Relaxed point defects in Y2Si2O7 (P-1)

Each is one defect in a periodic cell, named by the atoms that it adds and removes. Nearby atoms may have rearranged, and its site needn't be the most stable one. Unless it was free, the lattice is the bulk crystal's, which may come from another functional.

One interstitial Mg atom (MgO56Si16Y16, charge +2), loosely relaxed in r2SCAN:
89
Lattice="-6.3989 -6.6304 -0.0028 -6.8168 6.6374 0.0143 0.2058 0.9297 -11.9933" pbc="T T T"
O -11.562 1.452 -11.885
O -4.916 1.457 -11.91
Mg -9.352 4.643 -11.688
O -6.388 -1.335 -11.017
O -6.562 5.273 -11.036
O -1.872 2.74 -10.856
O -8.547 2.98 -10.853
Y -10.821 -0.325 -10.669
Si -0.785 -0.133 -10.664
Y -6.029 -3.624 -10.596
Si -7.458 -0.139 -10.608
Y -6.143 3.016 -10.581
O -3.987 -2.567 -10.471
Y -4.461 -0.156 -10.484
O -4.183 4.059 -10.503
O -2.15 -0.719 -9.974
Si -3.123 3.015 -9.876
O -6.299 -5.779 -9.757
O -8.726 -0.638 -9.774
Si -9.785 2.969 -9.776
O -6.497 0.865 -9.737
O -10.569 1.627 -9.406
O -3.995 1.714 -9.398
O -5.858 -3.184 -8.275
O -8.999 -3.084 -8.333
O -9.264 3.531 -8.273
O -6.114 3.451 -8.25
O -11.144 -0.789 -8.232
O -4.533 -0.77 -8.192
Y -8.894 -0.82 -7.59
Y -2.254 -0.797 -7.642
Y -12.337 1.236 -7.647
Y -5.757 1.275 -7.591
O -8.019 1.25 -7.489
O -1.408 1.246 -7.543
Si -5.466 -1.885 -7.402
Si -5.674 4.757 -7.413
Si -9.044 2.398 -7.074
Si -2.42 2.414 -7.132
O -6.905 5.694 -6.87
O -6.695 -0.955 -6.849
O -10.394 1.658 -6.583
O -3.769 1.687 -6.611
O -4.549 -2.384 -6.115
O -4.748 4.278 -6.121
O -8.221 -3.342 -5.881
O -8.461 3.284 -5.833
O -9.207 -0.754 -5.365
O -2.593 -0.777 -5.432
O -6.084 -4.779 -5.151
O -6.282 1.878 -5.146
Si -10.56 -1.483 -4.86
Si -3.943 -1.485 -4.887
Si -7.3 -3.829 -4.592
Si -7.508 2.799 -4.571
O -11.586 -0.326 -4.461
O -4.957 -0.317 -4.498
Y -7.23 -0.349 -4.361
Y -0.654 -0.308 -4.354
Y -10.732 1.731 -4.362
Y -4.088 1.744 -4.379
O -8.433 1.695 -3.768
O -1.839 1.717 -3.78
O -3.761 -2.604 -3.656
O -6.848 -2.535 -3.743
O -3.961 4.012 -3.662
O -7.084 4.108 -3.73
O -8.929 -0.796 -2.591
O -2.4 -0.714 -2.634
Si -3.177 -2.046 -2.173
O -13.105 0.12 -2.243
O -6.47 0.055 -2.232
O -4.241 1.56 -2.185
Si -9.796 -2.099 -2.129
O -10.817 1.552 -2.142
O -8.737 -3.144 -1.506
Y -8.624 1.13 -1.488
O -8.913 3.515 -1.52
Y -6.84 4.578 -1.459
Y -6.788 -2.084 -1.395
Si -12.147 1.094 -1.35
Si -5.538 1.085 -1.37
Y -2.098 1.232 -1.368
O -11.04 -1.839 -1.14
O -6.376 -4.32 -0.975
O -4.274 -1.95 -0.963
O -6.605 2.285 -0.985
O -1.478 -0.626 -0.147
O -8.121 -0.489 -0.044

One interstitial Mg atom (MgO56Si16Y16), loosely relaxed in r2SCAN:
89
Lattice="-6.3989 -6.6304 -0.0028 -6.8168 6.6374 0.0143 0.2058 0.9297 -11.9933" pbc="T T T"
O -4.97 1.489 -11.861
Mg -2.538 -1.791 -11.691
O -6.419 -1.223 -11.024
O -6.505 5.263 -11.048
O -8.543 3.115 -10.883
Y -10.801 -0.282 -10.802
O -1.956 2.731 -10.798
Si -7.518 -0.07 -10.566
Y -6.188 3.085 -10.556
Y -6.181 -3.403 -10.529
O -4.055 -2.599 -10.521
O -4.208 4.093 -10.48
Y -4.496 -0.111 -10.422
O -6.003 -5.548 -10.259
Si -7.542 6.433 -10.321
O -2.399 -0.678 -10.047
Si -9.8 2.987 -9.847
Si -3.193 3.048 -9.814
O -8.725 -0.692 -9.731
O -6.571 0.932 -9.697
O -10.402 1.563 -9.479
O -4.093 1.778 -9.323
O -5.892 -3.157 -8.28
O -9.039 -3.043 -8.288
O -11.199 -0.801 -8.293
O -9.299 3.525 -8.301
O -4.59 -0.732 -8.167
O -6.163 3.455 -8.147
Y -12.447 1.117 -7.958
Y -2.066 -0.809 -7.807
O -1.445 1.323 -7.558
Y -9.006 -0.773 -7.55
O -8.041 1.249 -7.467
Y -5.784 1.288 -7.525
Si -5.501 -1.867 -7.389
Si -5.701 4.798 -7.384
Si -9.141 2.352 -7.139
Si -2.455 2.46 -7.077
O -6.748 -0.967 -6.827
O -10.493 1.542 -6.762
O -6.858 5.686 -6.64
O -3.814 1.777 -6.538
O -4.624 4.395 -6.167
O -4.57 -2.404 -6.126
O -8.224 -3.319 -5.828
O -8.674 3.137 -5.763
O -2.557 -0.754 -5.487
O -9.186 -0.677 -5.29
O -6.112 -4.773 -5.072
O -6.335 1.902 -5.12
Si -3.911 -1.449 -4.968
Si -10.534 -1.443 -4.818
O -4.958 -0.303 -4.566
Si -7.321 -3.83 -4.535
Y -10.747 1.812 -4.538
Si -7.596 2.771 -4.533
O -11.562 -0.316 -4.367
Y -0.626 -0.3 -4.35
Y -7.232 -0.331 -4.303
Y -4.089 1.722 -4.311
O -6.89 -2.527 -3.685
O -3.747 -2.548 -3.731
O -8.453 1.658 -3.682
O -1.865 1.71 -3.737
O -3.945 3.99 -3.672
O -7.18 4.111 -3.745
O -2.412 -0.713 -2.587
O -8.997 -0.831 -2.498
O -11.021 1.799 -2.418
Si -3.252 -2.046 -2.214
O -6.46 -0.009 -2.207
Si -9.828 -2.177 -2.095
O -4.283 1.539 -2.125
O -6.712 6.72 -2.117
O -8.741 -3.208 -1.475
O -9.031 3.506 -1.521
Y -6.816 -2.082 -1.375
Si -12.071 1.133 -1.401
Y -8.936 1.147 -1.376
Y -6.96 4.554 -1.385
Si -5.612 1.079 -1.334
Y -2.086 1.101 -1.226
O -4.718 4.622 -1.151
O -4.395 -1.92 -1.061
O -6.715 2.243 -0.981
O -6.353 -4.413 -0.814
O -11.052 0.575 -0.273
O -1.53 -0.792 -0.007
O -8.224 -0.46 0.007

One interstitial Mg atom (MgO56Si16Y16, charge +1, atomic moments summing to 0.6 μB), loosely relaxed in r2SCAN:
89
Lattice="-6.3989 -6.6304 -0.0028 -6.8168 6.6374 0.0143 0.2058 0.9297 -11.9933" pbc="T T T"
O -11.504 1.499 -11.918
O -4.967 1.477 -11.875
Mg -2.643 -1.972 -11.721
O -6.575 5.281 -11.051
O -6.435 -1.309 -11.005
O -1.935 2.766 -10.872
O -8.608 3 -10.887
Y -10.861 -0.309 -10.674
Y -6.078 -3.607 -10.618
Si -7.511 -0.125 -10.581
Si -0.807 -0.146 -10.62
O -4.046 -2.585 -10.461
Y -6.203 3.059 -10.533
O -4.234 4.072 -10.478
Y -4.496 -0.15 -10.446
O -2.283 -0.673 -10.131
Si -3.17 3.023 -9.869
O -6.313 -5.689 -9.828
Si -9.833 2.951 -9.794
O -8.766 -0.643 -9.741
O -6.552 0.888 -9.718
O -10.579 1.596 -9.418
O -4.049 1.736 -9.372
O -5.877 -3.183 -8.284
O -9.013 -3.09 -8.337
O -11.215 -0.771 -8.258
O -9.281 3.479 -8.291
O -4.555 -0.764 -8.194
O -6.136 3.43 -8.157
Y -2.122 -0.877 -7.738
Y -12.402 1.207 -7.692
Y -5.773 1.26 -7.55
Y -8.955 -0.862 -7.55
O -8.045 1.207 -7.458
O -1.448 1.241 -7.535
Si -5.481 -1.886 -7.409
Si -5.725 4.793 -7.387
Si -9.088 2.349 -7.086
Si -2.449 2.414 -7.121
O -6.718 -0.966 -6.853
O -10.448 1.614 -6.619
O -3.813 1.754 -6.568
O -6.855 5.69 -6.605
O -4.644 4.367 -6.169
O -4.575 -2.396 -6.116
O -8.211 -3.32 -5.897
O -8.541 3.229 -5.816
O -2.575 -0.784 -5.457
O -9.181 -0.701 -5.315
O -6.096 -4.759 -5.125
O -6.303 1.9 -5.127
Si -3.933 -1.467 -4.931
Si -10.541 -1.446 -4.845
Si -7.316 -3.808 -4.588
Si -7.542 2.808 -4.56
O -4.958 -0.306 -4.525
O -11.558 -0.304 -4.399
Y -0.646 -0.293 -4.388
Y -4.101 1.746 -4.352
Y -10.746 1.768 -4.397
Y -7.223 -0.329 -4.342
O -1.868 1.743 -3.787
O -3.77 -2.578 -3.683
O -6.876 -2.514 -3.729
O -8.441 1.703 -3.731
O -3.959 4.025 -3.664
O -7.126 4.124 -3.732
O -8.938 -0.791 -2.551
O -2.438 -0.679 -2.622
O -13.12 0.149 -2.251
Si -3.217 -2.019 -2.194
O -6.49 0.072 -2.207
O -10.846 1.606 -2.181
O -4.272 1.58 -2.151
Si -9.819 -2.094 -2.118
O -8.764 -3.141 -1.493
Y -8.678 1.161 -1.455
O -8.958 3.553 -1.514
Y -6.828 -2.063 -1.38
Si -12.155 1.124 -1.37
Y -6.891 4.619 -1.443
Si -5.572 1.111 -1.336
Y -2.107 1.227 -1.345
O -11.075 -1.84 -1.146
O -6.396 -4.301 -0.974
O -4.337 -1.942 -1.005
O -6.653 2.3 -0.968
O -1.394 -0.571 -0.141
O -8.182 -0.478 -0.017
